Relaxed structures from a DFT study of an O vacancy near the interface of amorphous HfO2 on amorphous InGaZn4O7

They can include metastable forms and reference structures, such as a clean host or a free molecule. Learned potentials proposed many of the starting structures, and made any amorphous part.

A reaction's end (Ga11H2Hf40In11O156Zn44, charge +2), relaxed in r2SCAN:
264
Lattice="11 0 0 0 11 0 0 0 26.5684" pbc="T T T"
O 4.462 8.601 0.124
O 10.886 6.94 0.482
O 3 6.406 0.594
In 1.412 2.667 0.833
Zn 7.227 7.143 0.944
O 6.879 9.02 0.98
O 1.841 10.009 1.149
Zn 0.075 10.928 1.117
O 6.19 5.566 1.312
Zn 5.846 1.844 1.434
Zn 2.865 8.385 1.374
H 9.701 10.085 1.407
O 1.043 4.644 1.522
O 5.199 10.991 1.53
In 7.943 10.664 1.727
Zn 10.194 5.729 1.83
Zn 3.297 0.114 2.013
Zn 4.432 6.037 1.967
O 10.858 1.733 2.065
O 7.759 1.632 2.381
O 2.612 1.925 2.405
O 8.62 6.993 2.505
Zn 5.516 9.165 2.517
O 5.39 3.3 2.59
O 9.022 4.301 2.646
Zn 6.909 4.426 2.717
H 9.068 7.845 2.658
Ga 9.305 2.468 2.833
O 4.176 7.841 2.834
Zn 1.568 5.183 3.294
O 3.486 5.442 3.611
O 6.994 9.998 3.643
Zn 1.003 1.89 3.717
O 0.053 6.367 3.731
In 3.741 3.213 3.753
O 3.877 10.641 3.924
O 10.05 9.236 4
Zn 5.676 0.264 4.386
In 8.958 5.793 4.359
O 1.746 3.54 4.481
O 2.081 8.387 4.473
O 9.916 1.964 4.559
O 7.068 4.904 4.622
Ga 3.547 7.087 4.609
Ga 0.27 8.001 4.638
Zn 10.131 0.018 4.771
Zn 8.158 9.041 4.894
O 5.012 2.087 5.045
O 1.218 0.355 5.07
Ga 2.662 10.049 5.112
Zn 6.347 3.389 5.516
O 8.179 7.286 5.699
O 5.011 7.451 5.663
Zn 1 4.761 5.935
O 9.984 5.003 5.998
Zn 9.543 3.091 6.21
O 2.377 6.149 6.21
Zn 6.433 6.193 6.17
O 8.851 10.457 6.175
O 5.968 10.872 6.379
O 0.035 7.951 6.493
Ga 1.166 1.424 6.63
Zn 4.646 1.335 6.786
O 7.727 2.474 6.765
Zn 5.286 9.02 6.767
O 3.227 9.516 6.826
O 0.461 3.072 6.932
O 5.315 4.558 6.867
Ga 7.622 0.567 6.986
O 2.823 1.155 7.376
In 9.428 6.664 7.408
Zn 10.305 9.604 7.409
Zn 3.662 5.346 7.486
Zn 1.934 7.716 7.491
O 0.014 0.426 7.666
O 7.577 5.593 7.971
O 6.312 8.377 8.335
In 6.532 3.713 8.446
Ga 2.625 10.499 8.441
O 5.197 2.065 8.502
Zn 0.625 3.945 8.742
O 9.377 8.45 8.741
O 1.325 9.184 8.721
O 7.642 0.327 8.781
O 10.681 5.632 8.757
O 3.425 6.96 8.825
O 2.591 4.195 8.87
Zn 3.279 2.4 9.215
Ga 0.199 0.986 9.428
Zn 4.609 8.385 9.455
In 6.722 6.503 9.644
O 4.148 10.277 9.564
Zn 5.687 0.605 9.667
O 2.007 0.817 9.805
O 10.662 2.659 9.825
In 7.677 9.397 9.804
O 5.314 4.94 10.016
In 10.934 8.995 10.338
O 7.342 3.174 10.414
In 3.255 5.564 10.442
O 10.075 10.924 10.367
Zn 8.225 1.4 10.453
Ga 10.286 5.959 10.498
O 8.428 6.158 10.887
O 6.032 8.053 10.857
O 4.067 2.113 11.024
O 6.864 0.026 11.112
O 0.557 7.16 11.056
Zn 5.55 3.397 11.367
In 3.301 0.015 11.523
O 8.924 8.908 11.492
Zn 8.414 4.304 11.646
O 10.416 4.589 11.742
Zn 10.767 2.662 11.787
O 1.562 9.822 11.893
O 2.287 4.614 12.07
O 3.705 6.925 12.079
Zn 2.065 7.991 12.173
Zn 9.403 10.669 12.243
O 9.072 1.637 12.288
Zn 2.743 2.689 12.407
Zn 8.297 7.43 12.557
Ga 5.153 7.982 12.59
O 4.683 9.771 12.581
O 1.012 1.847 12.985
Zn 6.357 10.803 12.959
Zn 0.579 5.46 13.083
O 5.136 4.037 13.163
O 6.542 7.043 13.406
O 3.701 0.976 13.45
O 8.182 4.128 13.568
Zn 3.484 5.144 13.609
Zn 1.031 10.905 13.701
O 6.537 1.637 13.791
O 1.392 7.137 13.765
Ga 8.266 2.297 13.868
O 9.55 6.691 13.873
O 10.209 9.998 13.863
Zn 6.479 5.104 13.972
Zn 10.749 8.148 14.314
O 7.162 9.598 14.274
O 2.955 3.24 14.399
O 10.944 4.293 14.642
Zn 4.069 10.293 14.596
Hf 4.804 2.252 14.681
O 4.522 8.228 14.704
O 2.176 9.752 14.869
Hf 1.148 2.722 15.006
O 9.317 1.535 15.172
Hf 9.285 5.279 15.328
O 3.113 5.781 15.437
Hf 2.581 7.735 15.399
Hf 8.742 10.34 15.363
Hf 6.513 7.852 15.515
O 0.986 0.889 15.635
O 7.269 5.905 15.603
O 4.766 0.695 16.015
O 5.122 3.787 16.031
O 0.648 7.953 16.141
O 8.469 8.355 16.105
O 8.217 3.774 16.233
O 7.542 0.47 16.548
O 10.253 10.01 16.607
O 1.87 3.32 16.83
Hf 1.313 10.281 16.861
O 5.383 6.56 17.005
O 5.88 9.101 17.008
Hf 3.414 4.655 17.111
O 9.818 6.028 17.123
Hf 8.758 2.07 17.207
O 2.901 8.762 17.18
Hf 6.615 4.713 17.361
Hf 10.096 8.039 17.437
Hf 5.849 0.064 17.662
O 1.965 0.663 18.122
O 10.28 3.502 18.055
Hf 4.482 7.927 18.17
O 10.161 1.022 18.304
O 7.262 2.845 18.319
O 3.007 6.223 18.355
Hf 0.931 2.278 18.526
O 4.907 4.256 18.494
O 0.332 9.383 18.634
O 7.696 5.821 18.752
O 8.767 8.65 18.917
O 7.494 0.24 19.018
O 4.701 9.877 18.964
O 5.111 1.467 19.215
Hf 9.588 5.087 19.164
O 2.33 3.764 19.253
O 0.324 6.81 19.316
Hf 9.376 10.588 19.573
O 5.635 7.399 19.818
Hf 4.214 3.189 20.061
Hf 1.864 5.643 20.083
Hf 7.678 7.621 20.239
Hf 7.222 1.956 20.286
O 8.664 3.609 20.378
Hf 1.076 8.746 20.351
O 0.631 1.944 20.531
Hf 4.376 10.941 20.585
O 10.958 4.64 20.73
O 2.748 7.536 20.717
O 2.419 10.253 20.747
O 8.986 1.095 20.85
O 9.013 6.371 20.913
O 5.923 3.38 21.102
O 10.891 10.301 21.067
O 3.36 1.643 21.216
O 3.618 4.948 21.204
O 8.388 9.489 21.318
O 6.188 0.506 21.454
Hf 10.014 2.706 21.568
Hf 4.717 7.319 21.652
O 4.812 9.392 21.845
Hf 1.591 0.736 21.91
O 0.053 7.903 22.016
O 6.76 7.895 22.13
O 1.468 5.841 22.3
Hf 10.265 5.855 22.413
Hf 6.697 9.969 22.639
O 7.896 2.495 22.706
O 5.72 5.833 22.702
O 1.71 3.057 22.872
Hf 9.988 9.833 22.896
O 10.802 1.096 22.978
Hf 6.544 3.993 22.967
Hf 2.941 4.486 23.077
O 10.343 3.908 23.21
O 1.35 9.71 23.22
O 8.286 5.411 23.416
O 3.695 7.538 23.407
Hf 1.671 7.659 23.389
O 4.627 3.373 23.609
O 8.333 10.803 23.608
O 8.987 8.094 23.662
O 2.303 0.905 23.928
Hf 7.126 7.011 24.028
O 5.748 0.605 24.313
O 0.089 6.597 24.413
Hf 0.519 2.407 24.499
O 6.203 8.887 24.506
Hf 7.783 1.456 24.652
O 2.598 5.678 24.7
Zn 9.126 4.094 24.844
Hf 4.045 1.824 24.884
O 7.154 3.52 24.985
O 10.616 9.692 25.08
O 9.549 2.102 25.154
Hf 1.775 10.357 25.235
O 5.661 6.11 25.281
O 2.058 8.27 25.334
Hf 3.992 7.164 25.437
Hf 9.927 7.873 25.478
O 2.381 3.005 25.557
O 0.017 4.104 25.754
O 3.693 10.977 25.811
O 8.203 6.962 25.862
Hf 5.634 10.191 26.041
O 0.797 0.955 26.138
Hf 1.21 5.654 26.215
Zn 5.891 4.372 26.256
O 7.316 0.421 26.386
O 5.018 2.628 26.419

A reaction's end (Ga11H2Hf40In11O156Zn44, charge +2), relaxed in r2SCAN:
264
Lattice="11 0 0 0 11 0 0 0 26.5684" pbc="T T T"
O 4.461 8.609 0.111
H 9.786 10.28 0.28
O 10.94 7.218 0.516
O 3.004 6.43 0.649
In 1.553 2.611 0.801
O 6.843 9.077 1.017
H 9.711 10.04 1.016
Zn 7.361 7.146 1.072
O 6.267 5.55 1.274
Zn 0.437 10.979 1.277
Zn 5.087 2.058 1.436
O 5.217 0.167 1.5
O 1.279 4.541 1.453
Zn 2.995 8.29 1.482
O 1.925 9.873 1.496
In 7.395 10.96 1.791
Zn 4.465 5.798 2.015
O 10.904 1.668 2.077
Zn 10.2 7.589 2.221
Zn 3.371 10.976 2.208
O 2.717 1.874 2.422
O 5.151 3.578 2.529
Zn 6.975 4.27 2.638
O 7.724 1.74 2.657
O 8.981 4.218 2.698
Zn 5.747 8.798 2.667
O 8.407 7.292 2.776
Ga 9.367 2.459 2.907
O 4.292 7.685 2.886
Zn 1.43 5.172 3.226
Zn 1.046 1.846 3.731
O 3.362 5.439 3.668
O 0.093 6.513 3.677
O 6.958 9.954 3.684
O 10.277 9.219 3.812
In 3.687 3.291 3.916
O 3.967 10.57 4.024
In 8.958 5.739 4.191
Zn 5.716 0.241 4.468
O 1.669 3.538 4.468
O 2.193 8.37 4.528
O 10.041 1.911 4.594
O 7.026 4.883 4.577
Zn 8.291 8.812 4.556
Ga 3.581 7.027 4.664
Ga 0.4 8.013 4.739
Zn 10.181 10.965 4.74
O 5.036 2.093 5.023
O 1.278 0.309 5.086
Ga 2.726 10.029 5.198
Zn 6.427 3.356 5.5
O 8.246 7.229 5.668
O 5.048 7.408 5.705
O 10.023 4.995 5.89
Zn 1.017 4.753 5.958
Zn 6.491 6.143 6.109
O 8.881 10.359 6.057
Zn 9.585 3.095 6.183
O 2.381 6.134 6.27
O 5.994 10.873 6.423
O 0.075 7.977 6.533
Ga 1.169 1.401 6.633
O 7.782 2.423 6.723
Zn 4.68 1.353 6.791
Zn 5.356 8.993 6.77
Ga 7.705 0.504 6.927
O 5.316 4.5 6.853
O 3.294 9.487 6.889
O 0.489 3.059 6.952
In 9.442 6.626 7.343
O 2.845 1.138 7.353
Zn 10.249 9.601 7.398
Zn 3.702 5.33 7.511
Zn 1.979 7.7 7.565
O 0.008 0.404 7.66
O 7.589 5.562 7.944
In 6.549 3.699 8.434
O 6.347 8.368 8.351
O 5.217 2.053 8.514
Ga 2.666 10.497 8.457
O 7.715 0.295 8.735
O 10.685 5.614 8.717
O 9.4 8.419 8.735
Zn 0.644 3.932 8.754
O 3.471 6.95 8.847
O 1.38 9.18 8.759
O 2.607 4.19 8.889
Zn 3.303 2.399 9.221
Ga 0.217 0.974 9.418
Zn 4.637 8.392 9.471
Zn 5.746 0.575 9.625
In 6.734 6.498 9.61
O 4.184 10.285 9.583
O 2.027 0.826 9.791
O 10.658 2.641 9.815
In 7.715 9.378 9.796
O 5.337 4.93 10.009
In 10.952 8.988 10.327
Zn 8.274 1.396 10.405
O 7.36 3.157 10.395
O 10.096 10.916 10.363
In 3.282 5.555 10.456
Ga 10.291 5.961 10.457
O 8.436 6.157 10.857
O 6.058 8.039 10.861
O 4.069 2.126 11.035
O 0.575 7.144 11.028
O 6.911 0.019 11.08
Zn 5.571 3.385 11.361
In 3.318 0.027 11.52
O 8.953 8.898 11.488
Zn 8.424 4.303 11.617
O 10.423 4.592 11.707
Zn 10.769 2.664 11.776
O 1.578 9.829 11.887
O 2.287 4.626 12.075
O 3.715 6.93 12.08
Zn 2.075 7.994 12.151
Zn 9.407 10.67 12.23
O 9.078 1.638 12.269
Zn 2.741 2.701 12.397
Zn 8.297 7.419 12.531
Ga 5.163 7.989 12.58
O 4.703 9.781 12.567
Zn 6.373 10.812 12.926
O 1.015 1.854 12.974
Zn 0.572 5.472 13.056
O 5.137 4.043 13.152
O 3.696 0.979 13.449
O 6.549 7.048 13.399
O 8.182 4.135 13.54
Zn 3.484 5.15 13.615
O 1.386 7.15 13.743
Zn 1.036 10.912 13.682
O 6.531 1.645 13.759
Ga 8.261 2.303 13.837
O 9.551 6.689 13.851
O 10.212 10.008 13.853
Zn 6.482 5.111 13.953
Zn 10.739 8.155 14.287
O 7.158 9.605 14.253
O 2.956 3.248 14.389
O 10.94 4.298 14.62
Zn 4.074 10.298 14.583
Hf 4.802 2.262 14.666
O 4.517 8.234 14.686
O 2.176 9.772 14.862
Hf 1.147 2.732 14.989
O 9.304 1.541 15.147
Hf 9.281 5.282 15.307
Hf 8.734 10.351 15.34
O 3.096 5.793 15.438
Hf 2.57 7.749 15.374
Hf 6.511 7.857 15.494
O 0.966 0.906 15.629
O 7.264 5.911 15.59
O 4.761 0.706 15.998
O 5.107 3.794 16.026
O 0.636 7.969 16.115
O 8.464 8.36 16.078
O 8.204 3.779 16.206
O 7.531 0.477 16.526
O 10.233 10.022 16.598
O 1.862 3.338 16.816
Hf 1.298 10.29 16.844
O 5.368 6.558 16.985
O 5.873 9.106 16.985
Hf 3.403 4.674 17.116
O 9.812 6.033 17.101
Hf 8.748 2.079 17.175
O 2.889 8.764 17.162
Hf 6.602 4.716 17.34
Hf 10.084 8.044 17.41
Hf 5.837 0.071 17.641
O 10.263 3.516 18.032
O 1.95 0.672 18.104
Hf 4.474 7.932 18.143
O 10.148 1.035 18.277
O 7.245 2.844 18.288
O 2.998 6.238 18.373
Hf 0.917 2.293 18.492
O 4.897 4.266 18.492
O 0.323 9.375 18.605
O 7.685 5.83 18.729
O 8.753 8.643 18.894
O 4.699 9.877 18.944
O 7.475 0.238 18.992
Hf 9.578 5.1 19.144
O 5.096 1.476 19.197
O 2.314 3.779 19.241
O 0.302 6.806 19.308
Hf 9.355 10.592 19.527
O 5.609 7.399 19.799
Hf 4.195 3.207 20.064
Hf 1.844 5.639 20.095
Hf 7.201 1.96 20.249
Hf 7.653 7.624 20.217
O 8.641 3.615 20.345
Hf 1.047 8.738 20.331
O 0.6 1.97 20.496
Hf 4.35 10.941 20.555
O 10.929 4.648 20.724
O 2.393 10.258 20.67
O 8.966 1.095 20.818
O 2.699 7.536 20.754
O 8.97 6.366 20.911
O 10.869 10.314 21.015
O 5.916 3.38 21.082
O 3.332 1.645 21.167
O 3.589 4.961 21.224
O 8.368 9.498 21.28
O 6.161 0.509 21.421
Hf 9.978 2.714 21.544
Hf 4.698 7.319 21.637
Hf 1.562 0.738 21.828
O 4.752 9.398 21.855
O 0.008 7.899 21.993
O 6.726 7.931 22.106
O 1.419 5.831 22.32
Hf 10.224 5.859 22.411
O 5.783 5.842 22.633
Hf 6.67 9.988 22.612
O 7.904 2.51 22.677
Hf 9.95 9.855 22.828
O 1.703 3.089 22.86
Hf 6.539 4.004 22.939
O 10.807 1.097 22.961
Hf 2.901 4.535 23.128
O 1.347 9.698 23.114
O 10.318 3.899 23.197
O 3.657 7.355 23.387
Hf 1.641 7.649 23.358
O 4.614 3.405 23.546
O 8.302 5.441 23.459
O 8.93 8.138 23.621
O 8.313 10.829 23.556
O 2.375 0.87 23.788
Hf 7.092 7.036 24.008
O 5.737 0.623 24.27
O 0.045 6.643 24.412
Hf 0.487 2.463 24.471
O 6.171 8.919 24.47
Hf 7.789 1.473 24.622
Hf 4.041 1.813 24.755
O 2.497 5.655 24.815
Zn 9.123 4.125 24.877
O 7.149 3.519 24.955
O 10.612 9.724 24.983
Hf 1.786 10.379 25.064
O 9.55 2.103 25.161
O 5.624 6.13 25.216
O 2.114 8.35 25.254
Hf 9.882 7.919 25.408
O 2.341 2.925 25.454
Hf 3.934 7.139 25.47
O 10.998 4.157 25.726
O 3.668 10.988 25.777
O 8.159 7.061 25.873
Hf 5.6 10.177 25.998
O 0.859 0.892 26.135
Zn 5.946 4.435 26.221
O 7.338 0.381 26.306
O 4.898 2.772 26.287
Hf 1.126 5.689 26.359

A reaction's end (Ga11H2Hf40In11O156Zn44, charge +2), relaxed in HSE06:
264
Lattice="11 0 0 0 11 0 0 0 26.5684" pbc="T T T"
O 4.466 8.586 0.109
O 10.883 6.917 0.468
O 2.994 6.398 0.582
In 1.421 2.656 0.821
Zn 7.241 7.132 0.941
O 6.874 9.009 0.989
O 1.843 10.003 1.131
Zn 0.075 10.926 1.105
O 6.185 5.56 1.31
Zn 5.849 1.832 1.424
Zn 2.865 8.376 1.358
H 9.686 10.079 1.434
O 1.048 4.627 1.501
O 5.194 10.979 1.515
In 7.929 10.652 1.723
Zn 10.202 5.723 1.841
Zn 3.295 0.112 2.011
Zn 4.431 6.051 1.965
O 10.87 1.732 2.054
O 7.78 1.619 2.347
O 2.617 1.928 2.388
O 8.631 6.981 2.515
Zn 5.51 9.164 2.521
O 5.399 3.274 2.596
O 9.024 4.29 2.651
Zn 6.901 4.422 2.719
H 9.075 7.827 2.674
Ga 9.312 2.459 2.815
O 4.16 7.842 2.833
Zn 1.581 5.17 3.269
O 3.494 5.43 3.598
O 6.987 9.998 3.643
Zn 1.008 1.886 3.709
In 3.748 3.202 3.741
O 0.056 6.347 3.741
O 3.861 10.636 3.927
O 10.057 9.218 4.013
Zn 5.653 0.236 4.422
In 8.954 5.774 4.362
O 9.916 1.955 4.539
O 1.759 3.532 4.458
O 2.075 8.379 4.486
O 7.069 4.893 4.623
Ga 3.534 7.068 4.616
Ga 0.27 7.981 4.65
Zn 10.132 0.011 4.771
Zn 8.16 9.032 4.885
O 1.219 0.356 5.069
O 4.999 2.094 5.053
Ga 2.653 10.04 5.116
Zn 6.347 3.384 5.538
O 8.187 7.27 5.693
O 4.997 7.446 5.662
Zn 0.993 4.744 5.907
O 9.974 4.988 5.994
Zn 9.543 3.07 6.199
O 2.37 6.13 6.166
Zn 6.425 6.19 6.154
O 8.836 10.462 6.164
O 5.944 10.858 6.403
O 0.029 7.941 6.504
Ga 1.172 1.41 6.633
Zn 4.643 1.348 6.798
O 7.724 2.457 6.768
O 3.198 9.516 6.836
O 0.468 3.059 6.921
O 5.321 4.555 6.885
Zn 5.224 8.981 6.851
Ga 7.6 0.555 6.985
O 2.822 1.139 7.377
In 9.419 6.65 7.402
Zn 10.272 9.601 7.39
Zn 3.658 5.366 7.47
Zn 1.938 7.72 7.496
O 0.014 0.417 7.66
O 7.572 5.6 7.988
O 6.225 8.361 8.417
O 5.195 2.08 8.521
In 6.517 3.737 8.468
Ga 2.623 10.496 8.466
Zn 0.613 3.952 8.729
O 9.334 8.453 8.724
O 1.318 9.193 8.748
O 7.621 0.305 8.776
O 10.672 5.644 8.755
O 3.409 6.943 8.752
O 2.579 4.204 8.901
Zn 3.273 2.409 9.222
Ga 0.207 0.988 9.415
Zn 5.686 0.576 9.636
In 6.725 6.538 9.642
O 4.132 10.273 9.608
Zn 4.529 8.337 9.678
O 2.009 0.836 9.795
O 10.664 2.657 9.814
In 7.651 9.404 9.83
O 5.323 4.983 10.043
In 10.866 9.003 10.282
Zn 8.216 1.411 10.449
O 7.333 3.19 10.419
In 3.262 5.601 10.415
O 10.072 10.946 10.352
Ga 10.284 5.98 10.491
O 8.436 6.153 10.878
O 6.205 8.095 10.929
O 4.031 2.159 11.048
O 0.511 7.214 11.047
O 6.869 0.061 11.11
Zn 5.532 3.418 11.375
In 3.311 0.061 11.544
O 8.951 8.93 11.482
Zn 8.444 4.311 11.633
O 3.726 7.362 11.566
O 10.469 4.612 11.725
Zn 10.758 2.669 11.771
O 1.557 9.944 11.944
Zn 2.019 8.083 12.111
O 2.423 4.758 12.157
Zn 9.446 10.683 12.236
O 9.076 1.652 12.291
Zn 2.74 2.752 12.428
Zn 8.276 7.446 12.527
Ga 5.158 8.045 12.585
O 4.714 9.841 12.616
O 1.018 1.923 12.993
Zn 6.388 10.841 12.961
Zn 0.609 5.492 13.08
O 5.15 4.031 13.205
O 6.514 7.04 13.4
O 3.713 1.017 13.463
O 8.208 4.138 13.558
O 1.449 7.181 13.716
Zn 1.043 10.924 13.713
O 6.558 1.65 13.827
Zn 3.502 5.022 13.811
Ga 8.281 2.312 13.87
O 9.543 6.711 13.868
O 10.205 10.015 13.874
Zn 6.515 5.113 13.954
Zn 10.758 8.156 14.284
O 7.169 9.596 14.272
O 2.941 3.211 14.453
O 10.956 4.332 14.646
O 4.498 8.166 14.626
Zn 4.066 10.31 14.586
Hf 4.815 2.243 14.705
O 2.2 9.77 14.909
Hf 1.111 2.723 15.021
O 9.322 1.558 15.181
Hf 9.289 5.299 15.33
Hf 2.573 7.743 15.393
Hf 8.742 10.34 15.368
O 3.059 5.782 15.531
Hf 6.514 7.853 15.495
O 0.967 0.882 15.622
O 7.275 5.912 15.6
O 4.777 0.691 16.021
O 5.084 3.793 16.061
O 0.633 7.958 16.109
O 8.464 8.361 16.105
O 8.214 3.792 16.236
O 7.552 0.472 16.554
O 10.248 10.01 16.611
O 1.832 3.31 16.843
Hf 1.307 10.28 16.861
O 5.402 6.567 17
O 5.85 9.106 16.965
O 9.822 6.036 17.136
Hf 8.76 2.082 17.205
Hf 3.383 4.628 17.191
O 2.895 8.733 17.185
Hf 6.603 4.715 17.356
Hf 10.091 8.048 17.427
Hf 5.858 0.057 17.663
O 10.27 3.494 18.048
O 1.954 0.666 18.11
Hf 4.495 7.922 18.161
O 10.151 1.023 18.307
O 7.256 2.835 18.311
O 3.036 6.226 18.416
Hf 0.917 2.27 18.531
O 4.914 4.247 18.518
O 0.33 9.376 18.625
O 7.689 5.81 18.757
O 8.769 8.638 18.915
O 7.49 0.222 19.021
O 4.718 9.865 18.958
O 5.113 1.452 19.218
O 2.35 3.768 19.222
Hf 9.567 5.065 19.172
O 0.369 6.831 19.353
Hf 9.374 10.577 19.573
O 5.638 7.404 19.822
Hf 4.218 3.174 20.078
Hf 1.87 5.638 20.112
Hf 7.682 7.613 20.24
Hf 7.219 1.939 20.28
Hf 1.072 8.726 20.347
O 8.665 3.588 20.369
O 0.632 1.937 20.533
Hf 4.378 10.925 20.581
O 10.955 4.631 20.716
O 2.424 10.24 20.745
O 8.981 1.082 20.845
O 2.732 7.522 20.792
O 9.02 6.358 20.902
O 5.928 3.36 21.104
O 10.89 10.282 21.058
O 3.362 1.623 21.21
O 3.604 4.903 21.222
O 8.392 9.476 21.311
O 6.185 0.494 21.45
Hf 10.009 2.686 21.569
Hf 4.729 7.324 21.661
O 4.821 9.386 21.848
Hf 1.593 0.72 21.909
O 0.056 7.888 22.018
O 6.767 7.891 22.128
O 1.46 5.809 22.309
Hf 10.268 5.843 22.408
Hf 6.706 9.962 22.637
O 7.9 2.487 22.704
O 5.737 5.826 22.691
O 1.705 3.024 22.872
Hf 9.997 9.817 22.892
O 10.804 1.079 22.97
Hf 6.546 3.984 22.965
Hf 2.93 4.454 23.09
O 10.344 3.896 23.194
O 1.339 9.695 23.215
O 8.294 5.405 23.413
O 3.709 7.521 23.412
Hf 1.685 7.643 23.367
O 4.626 3.362 23.606
O 8.341 10.791 23.602
O 8.994 8.088 23.661
O 2.308 0.881 23.922
Hf 7.133 7.006 24.026
O 5.758 0.594 24.31
O 0.1 6.591 24.403
Hf 0.519 2.385 24.497
O 6.218 8.882 24.496
Hf 7.783 1.44 24.647
O 2.601 5.666 24.695
Zn 9.13 4.073 24.825
Hf 4.051 1.805 24.881
O 7.157 3.505 24.972
O 9.548 2.092 25.144
O 10.625 9.677 25.088
Hf 1.78 10.34 25.23
O 5.667 6.104 25.27
O 2.07 8.26 25.31
Hf 3.99 7.147 25.433
O 2.387 2.987 25.547
Hf 9.936 7.86 25.468
O 0.029 4.086 25.735
O 3.702 10.961 25.793
O 8.209 6.961 25.855
Hf 5.64 10.174 26.04
O 0.804 0.95 26.127
Zn 5.895 4.364 26.245
Hf 1.208 5.637 26.202
O 7.323 0.397 26.376
O 5.024 2.617 26.406
